Relaxed structures: Pnma SrCaSi(001) on R-3m KNdS2(10-11)

3 cells of SrCaSi(001) on 4 of KNdS2(10-11), with [1-10] along [2-31-1]; the film is strained by +4.9% and −1.1% in the plane and −1.4% along its normal. The learned potential PET-MAD placed the film on the substrate, for up to three pairs of terminations. DFT then relaxed up to 6 Å on each side of the interface, with the rest of the substrate held and the rest of the film rigid, and the same atoms of each slab alone.

The interface (30 Ca, 24 K, 24 Nd, 48 S, 30 Si and 30 Sr atoms), relaxed in r2SCAN+rVV10:
186
Lattice="-6.2582 -7.388 0 10.4303 -7.388 0 0 0 57.6" pbc="T T F"
K 6.218 -10.776 6.855
K 4.131 -3.388 6.855
S -4.125 -8.617 7.623
S 4.219 -8.617 7.623
S -0.053 -8.707 7.685
S 8.291 -8.707 7.685
Nd 4.15 -14.629 8.653
Nd 2.064 -7.241 8.653
Nd -2.07 -7.13 8.712
Nd 6.275 -7.13 8.712
S 2.116 -12.735 9.546
S -4.203 -5.289 9.483
S 0.03 -5.347 9.546
S 4.141 -5.289 9.483
K 4.14 -10.433 10.332
K 2.054 -3.045 10.332
K 0.032 -10.451 10.357
K -2.054 -3.063 10.357
S -2.098 -8.164 11.316
S 2.098 -8.171 11.304
S 6.246 -8.164 11.316
S 0.012 -0.783 11.304
Nd 0.007 -6.362 12.221
Nd 8.351 -6.362 12.221
Nd -4.176 -6.345 12.213
Nd 4.169 -6.345 12.213
S 4.172 -12.019 13.215
S -2.086 -4.631 13.215
S 2.086 -4.631 13.215
S 6.258 -4.631 13.215
K -2.086 -9.744 14.059
K 2.086 -9.744 14.059
K 6.258 -9.744 14.059
K 0 -2.356 14.059
S -4.172 -7.469 14.904
S 0 -7.469 14.904
S 4.172 -7.469 14.904
S 8.344 -7.469 14.904
Nd 4.172 -13.144 15.842
Nd -2.086 -5.756 15.842
Nd 2.086 -5.756 15.842
Nd 6.258 -5.755 15.842
S 2.086 -11.43 16.779
S 6.258 -11.43 16.779
S 0 -4.042 16.779
S 4.172 -4.042 16.779
K 0 -9.155 17.624
K 4.172 -9.155 17.624
K 8.344 -9.155 17.624
K 2.086 -1.767 17.624
S 4.172 -14.268 18.469
S -2.086 -6.88 18.469
S 2.086 -6.88 18.469
S 6.258 -6.88 18.469
Nd 2.086 -12.555 19.407
Nd -4.172 -5.167 19.407
Nd 0 -5.167 19.407
Nd 4.172 -5.167 19.407
S 0 -10.841 20.344
S 4.172 -10.841 20.344
S -2.086 -3.453 20.344
S 2.086 -3.453 20.344
K -2.086 -8.566 21.189
K 2.086 -8.566 21.189
K 6.258 -8.566 21.189
K 0 -1.178 21.189
S -4.172 -6.291 22.034
S 0 -6.291 22.034
S 4.172 -6.291 22.034
S 8.344 -6.291 22.034
Nd 4.226 -11.96 23.003
Nd -2.13 -4.573 23.001
Nd 2.13 -4.562 22.969
Nd 6.217 -4.581 22.987
S 2.068 -10.212 23.816
S -0.001 -2.859 23.79
S -2.089 -10.277 23.986
S 6.277 -10.306 24.044
K -4.154 -7.892 24.541
K 8.359 -7.997 24.805
K 4.121 -7.932 24.797
K 0.062 -7.928 24.864
S 4.111 -13.157 25.598
S -2.028 -5.709 25.614
S 6.169 -5.603 25.668
S 2.151 -5.672 26.07
Nd 2.065 -11.304 26.284
Nd 0.052 -3.841 26.336
Nd 6.213 -11.724 26.928
Nd 4.112 -3.708 26.912
S 1.951 -1.996 26.974
S 4.18 -9.866 27.221
S 0.252 -9.608 27.601
K 6.231 -7.842 27.756
S -1.895 -2.645 27.89
K -2.09 -7.486 28.196
Sr 0.544 -1.161 29.328
Sr 2.202 -6.391 29.375
Sr 3.543 -10.705 29.874
Si -4.451 -5.453 30.021
Si 3.202 -3.147 30.129
Ca -1.641 -4.263 30.249
Ca -0.192 -9.686 30.325
Si 4.782 -7.843 30.695
Ca 7.61 -6.922 30.723
Ca -2.999 -7.73 31.728
Si -0.09 -6.76 31.805
Ca 4.667 -5.19 31.837
Ca 6.209 -10.061 31.92
Si 1.35 -11.643 32.089
Si -1.342 -1.79 32.075
Sr 1.356 -3.657 32.628
Sr 4.266 -13.441 32.765
Sr 2.754 -8.441 32.877
Sr -1.028 -9.735 34.02
Sr -2.352 -4.837 34.018
Sr 6.582 -7.233 34.071
Si 5.17 -10.439 34.738
Si -3.869 -7.976 34.738
Si 3.78 -5.514 34.738
Ca 2.252 -11.363 34.945
Ca 0.861 -6.437 34.945
Ca -0.529 -1.512 34.945
Ca 5.226 -13.107 36.337
Ca 3.836 -8.181 36.337
Ca 2.445 -3.256 36.337
Si 0.913 -9.108 36.541
Si 8.562 -6.646 36.541
Si -0.478 -4.183 36.541
Sr 7.07 -9.824 37.259
Sr -1.97 -7.361 37.259
Sr 5.679 -4.898 37.259
Sr 3.242 -11.053 38.51
Sr 1.852 -6.127 38.51
Sr 0.461 -1.202 38.51
Si 4.737 -7.871 39.231
Si -4.303 -5.409 39.231
Si 3.346 -2.946 39.231
Ca 0.009 -9.417 39.433
Ca 7.657 -6.955 39.433
Ca -1.382 -4.492 39.433
Ca 6.076 -10.134 40.826
Ca -2.963 -7.671 40.826
Ca 4.685 -5.208 40.826
Si 1.347 -11.674 41.03
Si -0.044 -6.748 41.03
Si -1.434 -1.823 41.03
Sr 4.234 -13.414 41.754
Sr 2.843 -8.489 41.754
Sr 1.453 -3.564 41.754
Sr -0.98 -9.722 42.997
Sr 6.669 -7.259 42.997
Sr -2.371 -4.796 42.997
Si 5.17 -10.439 43.719
Si -3.869 -7.976 43.719
Si 3.78 -5.514 43.719
Ca 2.252 -11.363 43.926
Ca 0.861 -6.437 43.926
Ca -0.529 -1.512 43.926
Ca 5.226 -13.107 45.318
Ca 3.836 -8.181 45.318
Ca 2.445 -3.256 45.318
Si 0.913 -9.108 45.522
Si 8.562 -6.646 45.522
Si -0.478 -4.183 45.522
Sr 7.123 -9.81 46.229
Sr -1.917 -7.347 46.229
Sr 5.732 -4.884 46.229
Sr 3.307 -11.037 47.484
Sr 1.916 -6.112 47.484
Sr 0.525 -1.187 47.484
Si 4.681 -7.909 48.322
Si -4.359 -5.446 48.322
Si 3.29 -2.983 48.322
Ca -0.076 -9.445 48.403
Ca 7.573 -6.982 48.403
Ca -1.466 -4.52 48.403
Si 1.423 -11.643 49.828
Si 0.032 -6.718 49.828
Si -1.359 -1.792 49.828
Ca 6.279 -10.063 49.872
Ca -2.761 -7.6 49.872
Ca 4.888 -5.138 49.872
Sr 3.79 -13.563 50.629
Sr 2.4 -8.638 50.629
Sr 1.009 -3.713 50.629

The strained slab of Pnma SrCaSi(001) alone (30 Ca, 30 Si and 30 Sr atoms), relaxed in r2SCAN+rVV10:
90
Lattice="-6.2582 -7.388 0 10.4303 -7.388 0 0 0 34.56" pbc="T T F"
Sr 3.685 -10.904 6.79
Sr 2.296 -5.977 6.787
Sr 0.905 -1.051 6.79
Ca -0.185 -9.489 7.535
Ca 7.462 -7.026 7.534
Ca -1.576 -4.563 7.535
Si 4.651 -7.918 7.603
Si -4.387 -5.454 7.605
Si 3.262 -2.991 7.604
Ca 6.157 -10.112 9.005
Ca -2.881 -7.65 9.005
Ca 4.765 -5.188 9.004
Si 1.404 -11.651 9.081
Si 0.015 -6.725 9.079
Si -1.377 -1.799 9.079
Sr 4.158 -13.448 9.941
Sr 2.767 -8.521 9.941
Sr 1.375 -3.597 9.939
Sr -1.044 -9.752 11.181
Sr 6.606 -7.285 11.18
Sr -2.436 -4.824 11.181
Si 5.166 -10.448 11.891
Si -3.873 -7.985 11.891
Si 3.776 -5.523 11.891
Ca 2.248 -11.372 12.097
Ca 0.857 -6.446 12.097
Ca -0.533 -1.521 12.097
Ca 5.222 -13.116 13.489
Ca 3.831 -8.19 13.489
Ca 2.441 -3.265 13.489
Si 0.909 -9.117 13.693
Si 8.558 -6.655 13.693
Si -0.482 -4.192 13.693
Sr 7.066 -9.833 14.412
Sr -1.974 -7.37 14.412
Sr 5.675 -4.907 14.412
Sr 3.238 -11.062 15.663
Sr 1.847 -6.136 15.663
Sr 0.457 -1.211 15.663
Si 4.732 -7.88 16.384
Si -4.307 -5.418 16.384
Si 3.342 -2.955 16.384
Ca 0.004 -9.426 16.585
Ca 7.653 -6.963 16.585
Ca -1.386 -4.501 16.585
Ca 6.072 -10.143 17.979
Ca -2.968 -7.68 17.979
Ca 4.681 -5.217 17.979
Si 1.343 -11.683 18.182
Si -0.048 -6.757 18.182
Si -1.438 -1.832 18.182
Sr 4.23 -13.423 18.906
Sr 2.839 -8.498 18.906
Sr 1.448 -3.573 18.906
Sr -0.984 -9.73 20.15
Sr 6.665 -7.268 20.15
Sr -2.375 -4.805 20.15
Si 5.166 -10.448 20.872
Si -3.873 -7.985 20.872
Si 3.776 -5.523 20.872
Ca 2.248 -11.372 21.079
Ca 0.857 -6.446 21.079
Ca -0.533 -1.521 21.079
Ca 5.222 -13.116 22.47
Ca 3.831 -8.19 22.47
Ca 2.441 -3.265 22.47
Si 0.909 -9.117 22.674
Si 8.558 -6.655 22.674
Si -0.482 -4.192 22.674
Sr 7.119 -9.819 23.381
Sr -1.921 -7.356 23.381
Sr 5.728 -4.893 23.381
Sr 3.303 -11.046 24.636
Sr 1.912 -6.121 24.636
Sr 0.521 -1.196 24.636
Si 4.676 -7.918 25.475
Si -4.363 -5.455 25.475
Si 3.286 -2.992 25.475
Ca -0.08 -9.454 25.556
Ca 7.569 -6.991 25.556
Ca -1.471 -4.529 25.556
Si 1.418 -11.652 26.981
Ca 6.275 -10.072 27.025
Ca -2.765 -7.609 27.025
Si 0.028 -6.727 26.981
Ca 4.884 -5.146 27.025
Si -1.363 -1.801 26.981
Sr 3.786 -13.572 27.781
Sr 2.396 -8.647 27.781
Sr 1.005 -3.722 27.781
